Relaxed crystal structures

Mn4Sb2O9 (P-3c1), relaxed in r2SCAN:
{"group": "P-3c1", "cell": {"a": 5.335, "c": 14.261}, "sites": [["Mn", "4d", "1/3", "2/3", 0.0199], ["Mn", "4d", "1/3", "2/3", 0.3082], ["Sb", "4c", 0, 0, 0.1449], ["O", "6f", 0.2771, 0, 0.25], ["O", "12g", 0.0284, 0.3431, 0.9133]]}

Ba3NiTa2O9 (P-3m1), relaxed in r2SCAN:
{"group": "P-3m1", "cell": {"a": 5.757, "c": 7.083}, "sites": [["Ba", "1a", 0, 0, 0], ["Ba", "2d", "1/3", "2/3", 0.3388], ["Ni", "1b", 0, 0, 0.5], ["Ta", "2d", "1/3", "2/3", 0.823], ["O", "3e", 0.5, 0, 0], ["O", "6i", 0.1712, 0.8288, 0.6746]]}
